Relaxed structures from a DFT study of Al substituting for Co at the Σ5 (310)[001] symmetric tilt grain boundary in fluorite CoSi2

They can include metastable forms and reference structures, such as a clean host or a free molecule. Learned potentials proposed many of the starting structures, and made any amorphous part.

A periodic cell (1 Al, 57 Co and 116 Si atoms), relaxed in r2SCAN with the first 30 atoms held:
174
Lattice="10.6311 0 0 0 8.4046 0 0 0 24.8159" pbc="T T T"
Co 2.725 0.786 0.029
Si 3.656 7.072 0.006
Co 8.019 0.847 0.064
Si 0.061 6.964 0.959
Si 1.296 2.67 1.147
Si 9.299 2.707 1.142
Si 6.72 2.503 1.173
Si 3.938 2.69 1.153
Co 5.468 6.508 1.215
Co 7.831 4.404 1.833
Si 4.041 0.046 1.969
Si 6.635 0.032 1.978
Si 9.235 0.237 1.963
Si 1.421 0.259 1.953
Co 2.629 4.325 1.968
Co 8.079 4.057 22.852
Si 1.355 8.123 22.975
Si 9.35 8.109 22.986
Si 1.401 2.174 23.518
Si 9.254 2.189 23.509
Co 5.449 6.568 23.541
Si 6.733 2.352 23.583
Si 3.936 2.537 23.591
Co 0.077 6.292 23.7
Co 10.608 3.738 24.37
Si 6.377 4.64 24.621
Co 4.04 4.792 24.641
Si 8.87 5.306 24.746
Si 1.798 5.151 24.792
Si 7.248 7.15 24.793
Co 5.315 1.776 2.716
Co 10.606 1.854 2.801
Si 1.355 5.995 2.814
Si 9.26 6.002 2.775
Si 3.971 5.972 2.868
Si 6.684 6.011 2.999
Si 6.612 3.484 3.648
Si 9.238 3.534 3.61
Co 2.655 7.719 3.626
Si 1.335 3.513 3.656
Si 3.984 3.474 3.662
Co 8.002 7.727 3.668
Co 10.598 5.195 4.439
Si 1.316 0.989 4.486
Si 3.993 0.986 4.485
Si 6.626 0.981 4.493
Si 9.308 1.006 4.504
Co 5.303 5.153 4.544
Co 2.659 2.652 5.335
Co 7.949 2.67 5.313
Si 1.32 6.87 5.313
Si 3.978 6.869 5.331
Si 9.303 6.877 5.346
Si 6.635 6.877 5.361
Si 1.321 4.363 6.135
Si 9.281 4.359 6.141
Co 10.629 0.149 6.167
Co 5.306 0.156 6.185
Si 3.961 4.336 6.193
Si 6.645 4.347 6.205
Si 1.323 1.827 7.012
Si 3.978 1.831 7.047
Si 6.639 1.835 7.038
Si 9.283 1.832 7.013
Co 2.646 6.037 7.014
Co 7.968 6.043 7.026
Co 10.624 3.531 7.811
Si 1.324 7.725 7.833
Si 9.291 7.738 7.843
Co 5.307 3.539 7.885
Si 3.99 7.697 7.852
Si 6.623 7.706 7.869
Co 2.634 0.956 8.736
Co 7.966 0.973 8.747
Si 1.296 5.227 8.659
Si 3.93 5.178 8.703
Si 6.684 5.178 8.707
Si 9.331 5.236 8.659
Si 1.306 2.674 9.476
Si 3.94 2.703 9.498
Si 6.661 2.723 9.543
Si 9.303 2.682 9.48
Co 10.63 6.988 9.547
Co 5.303 6.83 9.621
Si 3.986 0.135 10.336
Si 6.601 0.153 10.338
Co 2.528 4.339 10.424
Co 8.106 4.372 10.404
Si 1.304 0.252 10.51
Si 9.313 0.261 10.513
Si 1.381 6.191 11.11
Si 9.248 6.211 11.12
Co 5.255 1.915 11.189
Si 3.914 6.03 11.168
Si 6.733 6.073 11.17
Co 10.625 2.047 11.268
Co 0.002 4.623 11.948
Si 3.964 3.669 12.162
Al 6.546 3.713 12.219
Si 3.455 1.19 12.417
Si 7.095 1.23 12.417
Si 1.695 3.062 12.431
Si 8.908 3.087 12.407
Co 2.642 7.503 12.496
Co 7.99 7.572 12.49
Si 10.609 1.353 13.353
Si 1.317 5.671 13.552
Si 9.333 5.691 13.551
Si 3.94 5.861 13.587
Si 6.733 5.897 13.601
Co 5.272 1.82 13.659
Co 2.781 4.02 14.274
Co 7.91 4.062 14.325
Si 1.405 8.114 14.391
Si 9.222 8.117 14.409
Si 4.002 8.349 14.418
Si 6.61 8.367 14.419
Si 1.378 2.389 15.175
Si 9.256 2.395 15.189
Co 0.01 6.509 15.223
Co 5.315 6.631 15.156
Si 3.967 2.385 15.395
Si 6.656 2.412 15.354
Si 1.399 4.861 16.038
Co 2.623 0.668 16.077
Co 7.993 0.679 16.076
Si 4.015 4.913 16.076
Si 6.624 4.916 16.088
Si 9.255 4.876 16.057
Co 0.012 3.201 16.813
Si 1.32 7.386 16.918
Si 3.999 7.419 16.934
Si 6.633 7.425 16.928
Si 9.32 7.396 16.92
Co 5.314 3.243 16.995
Si 1.322 1.53 17.749
Si 9.316 1.537 17.743
Co 2.68 5.73 17.741
Co 7.958 5.742 17.748
Si 3.981 1.521 17.777
Si 6.652 1.532 17.775
Si 1.329 4.037 18.544
Si 9.306 4.035 18.535
Si 3.978 4.067 18.644
Si 6.651 4.079 18.633
Co 0.011 8.254 18.585
Co 5.319 8.255 18.619
Co 2.648 2.361 19.433
Co 7.982 2.38 19.438
Si 1.35 6.569 19.433
Si 9.3 6.576 19.423
Si 3.986 6.575 19.475
Si 6.661 6.585 19.473
Si 9.306 0.691 20.232
Co 10.617 4.866 20.213
Si 1.354 0.66 20.256
Si 4.004 0.712 20.307
Si 6.641 0.714 20.291
Co 5.312 4.891 20.342
Si 1.276 3.155 21.068
Si 3.92 3.24 21.113
Si 6.695 3.241 21.122
Si 9.333 3.172 21.092
Co 2.672 7.434 21.181
Co 8.027 7.462 21.163
Si 1.315 5.74 21.849
Si 6.734 5.707 21.904
Si 9.335 5.721 21.913
Co -0.001 1.365 21.964
Co 5.315 1.626 22.038
Si 3.957 5.657 22.064
Co 2.454 4.038 22.779
Si 4.029 8.317 22.786
Si 6.658 8.319 22.755

A periodic cell (1 Al, 57 Co and 116 Si atoms), relaxed in r2SCAN with the first 30 atoms held:
174
Lattice="10.6311 0 0 0 8.4046 0 0 0 24.8159" pbc="T T T"
Co 2.725 0.786 0.029
Si 3.656 7.072 0.006
Co 8.019 0.847 0.064
Si 0.061 6.964 0.959
Si 1.296 2.67 1.147
Si 9.299 2.707 1.142
Si 6.72 2.503 1.173
Si 3.938 2.69 1.153
Co 5.468 6.508 1.215
Co 7.831 4.404 1.833
Si 4.041 0.046 1.969
Si 6.635 0.032 1.978
Si 9.235 0.237 1.963
Si 1.421 0.259 1.953
Co 2.629 4.325 1.968
Co 8.079 4.057 22.852
Si 1.355 8.123 22.975
Si 9.35 8.109 22.986
Si 1.401 2.174 23.518
Si 9.254 2.189 23.509
Co 5.449 6.568 23.541
Si 6.733 2.352 23.583
Si 3.936 2.537 23.591
Co 0.077 6.292 23.7
Co 10.608 3.738 24.37
Si 6.377 4.64 24.621
Co 4.04 4.792 24.641
Si 8.87 5.306 24.746
Si 1.798 5.151 24.792
Si 7.248 7.15 24.793
Co 5.314 1.773 2.719
Co 10.607 1.848 2.804
Si 1.354 5.988 2.814
Si 9.261 5.993 2.773
Si 3.977 5.964 2.869
Si 6.677 6.001 2.999
Si 6.616 3.476 3.649
Si 9.236 3.523 3.609
Co 2.65 7.71 3.627
Si 1.34 3.501 3.655
Si 3.981 3.466 3.664
Co 8.006 7.718 3.665
Co 10.598 5.182 4.438
Si 1.307 0.97 4.495
Si 3.993 0.973 4.484
Si 6.627 0.967 4.497
Si 9.316 0.987 4.51
Co 5.303 5.138 4.552
Co 2.657 2.635 5.338
Co 7.956 2.652 5.314
Si 1.317 6.851 5.32
Si 3.974 6.851 5.327
Si 9.303 6.86 5.343
Si 6.64 6.862 5.356
Si 1.317 4.34 6.129
Si 9.293 4.334 6.142
Co 5.304 0.129 6.176
Co 10.623 0.117 6.193
Si 3.969 4.308 6.198
Si 6.647 4.322 6.203
Si 1.326 1.792 7.004
Si 3.973 1.793 7.043
Si 6.641 1.801 7.042
Si 9.278 1.801 7.008
Co 2.646 6.015 7.012
Co 7.97 6.028 7.014
Co 0.01 3.503 7.828
Co 5.32 3.495 7.887
Si 1.291 7.675 7.878
Si 3.997 7.667 7.852
Si 6.61 7.673 7.874
Si 9.307 7.7 7.891
Si 1.341 5.192 8.636
Si 9.307 5.206 8.614
Co 2.623 0.896 8.727
Co 7.945 0.923 8.749
Si 3.953 5.146 8.686
Si 6.679 5.153 8.68
Si 9.26 2.592 9.423
Si 1.351 2.591 9.461
Si 3.928 2.662 9.468
Si 6.659 2.713 9.614
Co 5.308 6.777 9.614
Co 10.624 6.871 9.653
Si 3.986 0.089 10.337
Si 6.588 0.085 10.375
Co 2.585 4.311 10.426
Co 8.15 4.354 10.362
Si 1.288 0.233 10.522
Si 9.27 0.241 10.522
Al 10.63 4.343 10.842
Co 5.196 1.845 11.137
Si 6.644 5.848 11.189
Si 3.931 6.03 11.176
Si 1.486 6.218 11.188
Si 9.091 6.269 11.196
Co 10.567 2.05 11.29
Si 4.256 3.773 12.237
Co 6.575 3.635 12.252
Si 3.415 1.237 12.387
Si 6.971 1.344 12.416
Si 1.823 2.992 12.351
Si 8.791 3.191 12.396
Co 2.676 7.554 12.505
Co 7.827 7.649 12.476
Si 10.583 1.423 13.374
Si 9.272 5.841 13.549
Co 5.178 1.892 13.63
Si 6.666 5.727 13.58
Si 1.347 5.787 13.554
Si 3.923 5.902 13.603
Co 2.709 4.047 14.228
Co 8.055 4.115 14.346
Si 1.432 8.218 14.377
Si 9.155 8.216 14.38
Si 4.005 8.395 14.412
Si 6.565 8.393 14.407
Si 1.36 2.424 15.198
Si 9.277 2.429 15.232
Co 0.009 6.598 15.175
Co 5.311 6.64 15.152
Si 6.655 2.492 15.269
Si 3.94 2.447 15.392
Si 1.365 4.911 16.034
Co 2.636 0.714 16.091
Co 7.956 0.735 16.063
Si 3.988 4.945 16.058
Si 9.303 4.93 16.072
Si 6.656 4.952 16.071
Co 0.025 3.235 16.857
Si 1.314 7.431 16.906
Si 4.003 7.452 16.926
Si 6.626 7.451 16.912
Si 9.309 7.451 16.896
Co 5.316 3.294 16.956
Si 9.303 1.568 17.739
Co 2.667 5.767 17.729
Co 7.97 5.782 17.744
Si 1.327 1.557 17.76
Si 3.996 1.564 17.773
Si 6.635 1.579 17.755
Si 9.296 4.066 18.544
Si 1.343 4.072 18.559
Si 3.979 4.096 18.627
Si 6.654 4.109 18.615
Co 0.002 8.281 18.575
Co 5.321 8.284 18.614
Co 2.659 2.387 19.436
Co 7.971 2.404 19.435
Si 1.341 6.595 19.429
Si 9.307 6.6 19.423
Si 3.986 6.599 19.463
Si 6.66 6.608 19.466
Si 1.357 0.681 20.248
Si 9.298 0.714 20.226
Co 10.616 4.886 20.22
Si 4.005 0.729 20.305
Si 6.642 0.731 20.286
Co 5.312 4.91 20.33
Si 1.277 3.168 21.07
Si 9.332 3.184 21.089
Si 3.928 3.257 21.113
Si 6.688 3.257 21.12
Co 2.672 7.45 21.175
Co 8.029 7.477 21.161
Si 6.734 5.718 21.899
Si 9.329 5.732 21.916
Si 1.323 5.752 21.85
Co 10.63 1.37 21.961
Co 5.315 1.632 22.038
Si 3.957 5.67 22.057
Co 2.456 4.044 22.78
Si 4.03 8.32 22.785
Si 6.656 8.322 22.754

A periodic cell (1 Al, 57 Co and 116 Si atoms), relaxed in r2SCAN with the first 30 atoms held:
174
Lattice="10.6311 0 0 0 8.4046 0 0 0 24.8159" pbc="T T T"
Co 2.725 0.786 0.029
Si 3.656 7.072 0.006
Co 8.019 0.847 0.064
Si 0.061 6.964 0.959
Si 1.296 2.67 1.147
Si 9.299 2.707 1.142
Si 6.72 2.503 1.173
Si 3.938 2.69 1.153
Co 5.468 6.508 1.215
Co 7.831 4.404 1.833
Si 4.041 0.046 1.969
Si 6.635 0.032 1.978
Si 9.235 0.237 1.963
Si 1.421 0.259 1.953
Co 2.629 4.325 1.968
Co 8.079 4.057 22.852
Si 1.355 8.123 22.975
Si 9.35 8.109 22.986
Si 1.401 2.174 23.518
Si 9.254 2.189 23.509
Co 5.449 6.568 23.541
Si 6.733 2.352 23.583
Si 3.936 2.537 23.591
Co 0.077 6.292 23.7
Co 10.608 3.738 24.37
Si 6.377 4.64 24.621
Co 4.04 4.792 24.641
Si 8.87 5.306 24.746
Si 1.798 5.151 24.792
Si 7.248 7.15 24.793
Co 5.314 1.783 2.718
Co 10.604 1.861 2.804
Si 1.363 6.007 2.813
Si 9.251 6.013 2.773
Si 3.969 5.983 2.874
Si 6.681 6.021 3.003
Si 6.604 3.502 3.65
Si 9.238 3.548 3.614
Co 2.651 7.739 3.631
Si 1.329 3.528 3.657
Si 3.986 3.491 3.665
Co 8 7.744 3.669
Co 10.595 5.223 4.436
Si 1.311 1.012 4.498
Si 3.985 1.012 4.489
Si 6.628 1.006 4.501
Si 9.298 1.032 4.514
Co 5.3 5.175 4.558
Co 2.656 2.681 5.34
Co 7.941 2.701 5.322
Si 1.302 6.909 5.315
Si 3.983 6.905 5.335
Si 9.306 6.913 5.344
Si 6.621 6.915 5.362
Si 1.326 4.404 6.128
Si 9.267 4.405 6.138
Co 5.301 0.197 6.19
Co 10.614 0.184 6.192
Si 3.954 4.369 6.205
Si 6.645 4.382 6.219
Si 1.307 1.875 7.015
Si 9.275 1.882 7.03
Co 2.637 6.092 7.001
Co 7.963 6.109 7.015
Si 3.965 1.868 7.061
Si 6.632 1.878 7.066
Co 10.627 3.591 7.802
Co 5.301 3.576 7.916
Si 1.309 7.77 7.859
Si 3.967 7.768 7.871
Si 6.62 7.776 7.902
Si 9.271 7.8 7.879
Si 1.281 5.304 8.646
Si 9.342 5.313 8.633
Si 6.668 5.246 8.677
Si 3.937 5.252 8.676
Co 2.587 1.022 8.758
Co 7.958 1.048 8.789
Si 9.311 2.746 9.481
Si 1.293 2.763 9.504
Si 3.881 2.768 9.486
Si 6.673 2.831 9.646
Co 5.292 6.894 9.605
Co 10.612 7.053 9.613
Co 8.146 4.484 10.322
Si 3.933 0.194 10.374
Si 6.613 0.194 10.426
Co 2.534 4.477 10.39
Si 1.295 0.392 10.585
Si 9.255 0.388 10.595
Co 5.186 1.9 11.135
Si 6.646 5.973 11.133
Si 1.451 6.374 11.119
Si 9.102 6.382 11.113
Si 3.909 6.163 11.156
Co 10.592 2.177 11.32
Co 10.593 4.86 11.785
Si 4.107 3.755 11.961
Co 6.548 3.731 12.2
Si 1.614 3.39 12.284
Si 8.836 3.361 12.27
Co 7.851 7.722 12.448
Co 2.648 7.721 12.511
Si 6.708 1.42 12.648
Si 3.855 1.234 12.678
Si 10.599 1.471 13.374
Si 1.296 5.68 13.52
Si 9.362 5.678 13.543
Si 6.832 5.83 13.485
Si 3.832 5.94 13.498
Co 2.823 3.937 14.159
Al 5.354 3.95 14.213
Co 7.964 4.019 14.361
Si 9.265 8.132 14.356
Si 1.349 8.162 14.393
Si 6.707 8.227 14.434
Si 3.925 8.187 14.503
Co 5.322 6.516 15.107
Si 1.364 2.357 15.212
Si 9.311 2.362 15.249
Co 0.028 6.487 15.194
Si 3.855 2.19 15.256
Si 6.84 2.208 15.276
Si 1.371 4.822 16.035
Co 2.615 0.592 16.119
Co 8.045 0.573 16.109
Si 9.311 4.831 16.074
Si 3.927 4.896 16.113
Si 6.739 4.923 16.146
Co 5.33 3.141 16.695
Co 0.043 3.159 16.875
Si 1.308 7.331 16.944
Si 9.365 7.326 16.94
Si 6.648 7.353 16.946
Si 4.007 7.351 16.968
Si 1.334 1.478 17.781
Si 4 1.492 17.763
Si 6.667 1.487 17.758
Si 9.337 1.488 17.769
Co 2.671 5.672 17.756
Co 7.992 5.693 17.789
Si 1.337 4.003 18.592
Si 4.027 3.983 18.557
Si 6.626 3.994 18.552
Si 9.327 3.997 18.569
Co 0.021 8.209 18.616
Co 5.33 8.222 18.599
Co 2.687 2.333 19.424
Co 7.97 2.348 19.424
Si 1.361 6.533 19.453
Si 3.991 6.542 19.479
Si 9.31 6.547 19.459
Si 6.671 6.554 19.476
Si 9.302 0.664 20.246
Co 10.627 4.843 20.249
Si 1.372 0.643 20.267
Si 4.025 0.681 20.304
Si 6.639 0.686 20.291
Co 5.321 4.832 20.265
Si 1.298 3.127 21.067
Si 9.326 3.15 21.089
Si 3.929 3.221 21.107
Si 6.704 3.218 21.116
Co 2.688 7.42 21.184
Co 8.013 7.444 21.175
Si 1.331 5.738 21.869
Si 6.701 5.677 21.885
Si 9.329 5.716 21.926
Co 0.002 1.359 21.961
Co 5.319 1.616 22.039
Si 3.993 5.637 22.034
Co 2.47 4.033 22.773
Si 4.032 8.312 22.79
Si 6.658 8.317 22.763

A periodic cell (58 Co and 116 Si atoms), relaxed in r2SCAN with the first 30 atoms held:
174
Lattice="10.6311 0 0 0 8.4046 0 0 0 24.8159" pbc="T T T"
Co 2.725 0.786 0.029
Si 3.656 7.072 0.006
Co 8.019 0.847 0.064
Si 0.061 6.964 0.959
Si 1.296 2.67 1.147
Si 9.299 2.707 1.142
Si 6.72 2.503 1.173
Si 3.938 2.69 1.153
Co 5.468 6.508 1.215
Co 7.831 4.404 1.833
Si 4.041 0.046 1.969
Si 6.635 0.032 1.978
Si 9.235 0.237 1.963
Si 1.421 0.259 1.953
Co 2.629 4.325 1.968
Co 8.079 4.057 22.852
Si 1.355 8.123 22.975
Si 9.35 8.109 22.986
Si 1.401 2.174 23.518
Si 9.254 2.189 23.509
Co 5.449 6.568 23.541
Si 6.733 2.352 23.583
Si 3.936 2.537 23.591
Co 0.077 6.292 23.7
Co 10.608 3.738 24.37
Si 6.377 4.64 24.621
Co 4.04 4.792 24.641
Si 8.87 5.306 24.746
Si 1.798 5.151 24.792
Si 7.248 7.15 24.793
Co 5.315 1.78 2.721
Co 10.606 1.857 2.806
Si 1.363 6.004 2.815
Si 9.254 6.008 2.776
Si 3.974 5.978 2.878
Si 6.679 6.015 3.005
Si 9.239 3.542 3.616
Co 2.653 7.731 3.635
Si 1.335 3.52 3.661
Si 3.987 3.485 3.668
Si 6.609 3.495 3.653
Co 8.002 7.738 3.67
Co 10.599 5.213 4.438
Si 1.311 1.001 4.503
Si 3.992 1 4.493
Si 6.63 0.996 4.505
Si 9.305 1.02 4.519
Co 5.303 5.165 4.566
Co 2.662 2.668 5.343
Co 7.946 2.689 5.324
Si 1.311 6.892 5.325
Si 3.98 6.889 5.344
Si 9.307 6.899 5.349
Si 6.631 6.9 5.368
Si 1.327 4.387 6.131
Si 9.28 4.386 6.144
Co 5.306 0.177 6.194
Co 10.619 0.164 6.198
Si 3.961 4.352 6.214
Si 6.649 4.366 6.225
Si 1.318 1.851 7.018
Si 9.281 1.862 7.031
Co 2.638 6.067 7.02
Co 7.976 6.087 7.024
Si 3.969 1.848 7.065
Si 6.639 1.858 7.067
Co 0.007 3.565 7.809
Co 5.309 3.552 7.924
Si 1.305 7.744 7.875
Si 3.976 7.742 7.874
Si 6.629 7.752 7.903
Si 9.288 7.774 7.897
Si 9.346 5.279 8.646
Si 3.945 5.222 8.693
Si 6.677 5.223 8.683
Si 1.294 5.266 8.67
Co 2.597 0.992 8.756
Co 7.967 1.026 8.787
Si 1.308 2.733 9.51
Si 3.882 2.747 9.495
Si 9.32 2.726 9.483
Si 6.69 2.808 9.649
Co 5.298 6.865 9.605
Co 10.623 7.001 9.642
Co 8.141 4.454 10.339
Si 3.941 0.159 10.378
Si 6.619 0.164 10.416
Co 2.558 4.43 10.418
Si 1.305 0.362 10.583
Si 9.266 0.366 10.593
Co 5.199 1.896 11.121
Si 1.492 6.343 11.126
Si 9.081 6.365 11.117
Si 6.638 5.944 11.152
Si 3.945 6.102 11.179
Co 10.608 2.162 11.318
Co 10.593 4.862 11.758
Si 4.178 3.712 12.15
Co 6.603 3.667 12.217
Si 8.871 3.345 12.29
Si 1.611 3.391 12.315
Co 7.831 7.694 12.438
Co 2.691 7.671 12.504
Si 3.886 1.176 12.643
Si 6.735 1.375 12.61
Si 10.603 1.47 13.379
Si 1.299 5.708 13.515
Si 6.725 5.749 13.504
Si 9.328 5.712 13.528
Si 3.903 5.861 13.547
Co 2.757 3.969 14.181
Co 7.95 4.048 14.328
Si 9.225 8.162 14.34
Co 5.326 4.029 14.441
Si 1.38 8.181 14.375
Si 6.686 8.22 14.42
Si 3.935 8.197 14.497
Si 6.704 2.292 15.142
Co 5.319 6.563 15.144
Si 3.943 2.277 15.192
Si 1.376 2.38 15.214
Si 9.265 2.392 15.233
Co 0.01 6.538 15.178
Si 1.359 4.853 16.015
Si 9.294 4.863 16.047
Co 2.651 0.648 16.096
Co 7.978 0.648 16.073
Si 3.935 4.888 16.088
Si 6.709 4.914 16.117
Co 5.319 3.164 16.805
Co 0.024 3.186 16.854
Si 1.315 7.371 16.91
Si 6.637 7.384 16.939
Si 9.326 7.378 16.904
Si 4.007 7.379 16.965
Si 9.311 1.515 17.737
Co 2.667 5.698 17.73
Si 1.333 1.507 17.753
Si 3.994 1.518 17.766
Si 6.651 1.52 17.759
Co 7.979 5.718 17.759
Si 9.309 4.018 18.548
Si 1.333 4.022 18.566
Si 4.01 4.01 18.573
Si 6.627 4.021 18.566
Co 0.009 8.235 18.573
Co 5.324 8.241 18.612
Co 2.667 2.348 19.429
Co 7.973 2.364 19.429
Si 1.347 6.555 19.43
Si 9.308 6.567 19.435
Si 3.984 6.551 19.466
Si 6.667 6.565 19.467
Si 1.354 0.652 20.248
Si 9.307 0.679 20.226
Co 10.619 4.857 20.225
Si 4.012 0.697 20.302
Si 6.64 0.7 20.286
Co 5.316 4.853 20.285
Si 1.285 3.142 21.064
Si 3.923 3.232 21.105
Si 6.7 3.23 21.114
Si 9.329 3.16 21.086
Co 2.675 7.426 21.171
Co 8.021 7.454 21.163
Si 1.32 5.739 21.855
Si 6.711 5.692 21.886
Si 9.331 5.72 21.916
Co 0 1.361 21.96
Co 5.316 1.621 22.036
Si 3.98 5.649 22.038
Co 2.462 4.038 22.773
Si 4.028 8.309 22.781
Si 6.658 8.315 22.755

A periodic cell (1 Al, 57 Co and 116 Si atoms), relaxed in r2SCAN with the first 30 atoms held:
174
Lattice="10.6311 0 0 0 8.4046 0 0 0 24.8159" pbc="T T T"
Co 2.725 0.786 0.029
Si 3.656 7.072 0.006
Co 8.019 0.847 0.064
Si 0.061 6.964 0.959
Si 1.296 2.67 1.147
Si 9.299 2.707 1.142
Si 6.72 2.503 1.173
Si 3.938 2.69 1.153
Co 5.468 6.508 1.215
Co 7.831 4.404 1.833
Si 4.041 0.046 1.969
Si 6.635 0.032 1.978
Si 9.235 0.237 1.963
Si 1.421 0.259 1.953
Co 2.629 4.325 1.968
Co 8.079 4.057 22.852
Si 1.355 8.123 22.975
Si 9.35 8.109 22.986
Si 1.401 2.174 23.518
Si 9.254 2.189 23.509
Co 5.449 6.568 23.541
Si 6.733 2.352 23.583
Si 3.936 2.537 23.591
Co 0.077 6.292 23.7
Co 10.608 3.738 24.37
Si 6.377 4.64 24.621
Co 4.04 4.792 24.641
Si 8.87 5.306 24.746
Si 1.798 5.151 24.792
Si 7.248 7.15 24.793
Co 5.315 1.774 2.714
Co 10.607 1.855 2.796
Si 1.359 5.997 2.806
Si 9.258 6.001 2.77
Si 3.973 5.969 2.863
Si 6.684 6.009 2.995
Si 6.612 3.485 3.639
Si 9.239 3.535 3.602
Co 2.658 7.716 3.624
Si 1.336 3.511 3.652
Si 3.988 3.473 3.656
Co 8.002 7.726 3.665
Co 10.6 5.194 4.429
Si 1.322 0.99 4.474
Si 3.997 0.981 4.482
Si 6.623 0.977 4.494
Si 9.303 1.008 4.489
Co 5.306 5.151 4.541
Co 2.664 2.649 5.323
Co 7.948 2.672 5.299
Si 1.323 6.861 5.304
Si 3.983 6.863 5.323
Si 9.304 6.872 5.335
Si 6.639 6.873 5.357
Co 10.628 0.15 6.138
Si 1.331 4.362 6.122
Si 9.292 4.352 6.132
Co 5.304 0.144 6.185
Si 3.969 4.324 6.184
Si 6.647 4.342 6.197
Si 1.33 1.818 6.996
Si 3.966 1.816 7.039
Si 6.627 1.84 7.016
Si 9.284 1.831 6.983
Co 2.662 6.027 7.007
Co 7.975 6.036 7.021
Co 0.017 3.516 7.793
Si 1.333 7.712 7.776
Si 9.288 7.745 7.812
Co 5.308 3.53 7.88
Si 3.995 7.689 7.861
Si 6.615 7.683 7.869
Si 9.351 5.214 8.633
Co 2.603 0.935 8.731
Co 7.935 0.985 8.71
Si 1.322 5.198 8.658
Si 3.945 5.176 8.696
Si 6.697 5.163 8.682
Si 9.308 2.666 9.406
Si 1.286 2.666 9.512
Si 3.906 2.697 9.451
Co 0.044 6.997 9.482
Si 6.619 2.734 9.6
Co 5.327 6.8 9.652
Si 3.935 0.088 10.339
Si 6.528 0.224 10.279
Si 9.358 0.248 10.334
Co 2.581 4.324 10.435
Co 8.156 4.316 10.379
Si 1.292 0.252 10.551
Si 9.33 6.102 11.012
Co 5.114 1.858 11.134
Si 1.343 6.148 11.095
Si 6.599 5.724 11.172
Si 3.872 6.063 11.176
Co 10.503 2.04 11.276
Co 0.007 4.583 12.034
Co 6.527 3.626 12.243
Si 4.207 3.787 12.225
Si 1.741 3.055 12.305
Si 3.327 1.234 12.386
Si 6.887 1.391 12.423
Si 8.771 3.153 12.4
Al 7.941 7.577 12.448
Co 2.562 7.527 12.477
Si 10.506 1.371 13.364
Co 5.084 1.915 13.635
Si 6.564 5.567 13.569
Si 9.397 5.621 13.631
Si 1.327 5.68 13.577
Si 3.876 5.902 13.585
Co 2.776 3.985 14.248
Co 7.978 4.06 14.387
Si 1.372 8.151 14.4
Si 3.937 8.37 14.39
Si 6.483 0.09 14.479
Si 9.278 8.117 14.529
Co 5.31 6.647 15.11
Si 1.348 2.385 15.197
Si 9.262 2.398 15.242
Si 6.618 2.462 15.32
Co 0.041 6.511 15.274
Si 3.927 2.407 15.446
Co 2.612 0.673 16.096
Co 7.951 0.694 16.078
Si 1.404 4.845 16.056
Si 4.006 4.928 16.066
Si 6.633 4.94 16.099
Si 9.273 4.873 16.104
Co 0.022 3.194 16.863
Si 4.002 7.43 16.926
Si 6.616 7.417 16.927
Co 5.306 3.271 16.993
Si 1.328 7.393 16.954
Si 9.306 7.407 16.959
Co 2.692 5.736 17.745
Si 1.325 1.528 17.778
Si 3.981 1.53 17.793
Si 9.302 1.535 17.756
Si 6.632 1.553 17.779
Co 7.951 5.752 17.768
Si 1.34 4.046 18.564
Si 9.298 4.038 18.555
Si 6.647 4.084 18.643
Co 0.004 8.258 18.604
Co 5.315 8.26 18.621
Si 3.979 4.07 18.658
Co 7.973 2.381 19.444
Si 1.351 6.571 19.441
Si 9.299 6.578 19.442
Co 2.653 2.367 19.45
Si 3.989 6.58 19.482
Si 6.653 6.592 19.484
Si 9.298 0.697 20.244
Co 10.618 4.87 20.223
Si 1.357 0.663 20.267
Si 4.005 0.713 20.316
Si 6.636 0.715 20.295
Co 5.31 4.896 20.352
Si 1.273 3.158 21.077
Si 3.923 3.245 21.124
Si 6.691 3.243 21.128
Si 9.33 3.174 21.095
Co 2.673 7.436 21.186
Co 8.024 7.465 21.17
Si 1.318 5.743 21.857
Si 6.736 5.709 21.91
Si 9.332 5.723 21.922
Co 10.63 1.368 21.968
Co 5.314 1.626 22.042
Si 3.954 5.658 22.071
Co 2.451 4.039 22.785
Si 4.028 8.318 22.791
Si 6.656 8.321 22.76
